Relaxed point defects in Zr3GeN2 (P63/mmc)

Each is one defect in a periodic cell, named by the atoms that it adds and removes. Nearby atoms may have rearranged, and its site needn't be the most stable one. Unless it was free, the lattice is the bulk crystal's, which may come from another functional.

One interstitial S atom (Ge14N28SZr42), relaxed in r2SCAN with the lattice free:
85
Lattice="8.1768 -2.8087 0 1.6249 -8.4562 0 0 -0.0001 -19.0396" pbc="T T T"
Zr 4.957 -8.389 -19.027
Zr 8.232 -8.394 -19.008
Zr 3.335 -5.571 -19.005
Zr 6.613 -5.576 -18.985
Zr 4.974 -2.75 -18.992
Zr 1.693 -2.745 -19.005
N 8.238 -10.27 -17.718
N 3.319 -7.46 -17.716
N 6.598 -7.455 -17.714
N 1.692 -4.628 -17.707
N 4.966 -4.635 -17.707
N 8.24 -4.614 -17.711
N 3.334 -1.818 -17.71
Zr 6.598 -9.32 -16.401
Zr 1.691 -6.52 -16.401
Zr 4.961 -6.512 -16.389
Zr 8.234 -6.507 -16.389
Zr 3.326 -3.7 -16.384
Zr 6.602 -3.685 -16.397
Zr 1.699 -0.883 -16.401
Ge 1.692 -8.389 -14.25
Ge 4.969 -8.419 -14.25
Ge 8.239 -8.395 -14.25
Ge 3.321 -5.598 -14.25
Ge 6.59 -5.573 -14.25
Ge 4.967 -2.756 -14.25
Ge 1.674 -2.748 -14.25
Zr 6.598 -9.32 -12.099
Zr 1.691 -6.52 -12.099
Zr 4.961 -6.512 -12.111
Zr 8.234 -6.507 -12.11
Zr 3.326 -3.7 -12.116
Zr 6.602 -3.685 -12.103
Zr 1.699 -0.883 -12.099
N 8.238 -10.27 -10.782
N 3.319 -7.46 -10.783
N 6.598 -7.455 -10.786
N 1.692 -4.628 -10.793
N 4.966 -4.635 -10.793
N 8.24 -4.614 -10.789
N 3.334 -1.818 -10.789
Zr 1.685 -8.39 -9.455
Zr 4.957 -8.389 -9.472
Zr 8.232 -8.394 -9.492
Zr 3.335 -5.571 -9.494
Zr 6.613 -5.576 -9.515
Zr 4.974 -2.75 -9.508
Zr 1.693 -2.745 -9.495
N 6.6 -9.345 -8.198
N 1.694 -6.505 -8.178
N 4.949 -6.529 -8.224
N 8.203 -6.475 -8.209
N 3.37 -3.707 -8.213
N 6.574 -3.683 -8.177
N 1.735 -0.856 -8.188
Zr 1.647 -4.594 -6.951
Zr 6.572 -7.448 -6.861
Zr 5.005 -4.691 -6.885
Zr 8.277 -4.57 -6.856
Zr 3.316 -1.902 -6.883
Zr 8.231 -10.233 -6.768
Zr 3.242 -7.474 -6.836
Ge 6.031 -9.129 -4.73
S 1.782 -8.288 -4.73
Ge 8.411 -8.136 -4.73
Ge 4.805 -6.808 -4.73
Ge 6.901 -5.549 -4.73
Ge 3.215 -4.75 -4.73
Ge 5.247 -3.072 -4.73
Ge 1.669 -2.625 -4.73
Zr 8.231 -10.233 -2.692
Zr 3.242 -7.474 -2.624
Zr 6.572 -7.448 -2.599
Zr 5.005 -4.691 -2.575
Zr 8.277 -4.57 -2.604
Zr 3.316 -1.902 -2.577
Zr 1.647 -4.594 -2.509
N 6.6 -9.345 -1.262
N 1.694 -6.505 -1.283
N 8.203 -6.475 -1.251
N 6.574 -3.683 -1.283
N 1.735 -0.856 -1.273
N 4.949 -6.529 -1.236
N 3.37 -3.707 -1.248
Zr 1.685 -8.39 -0.005
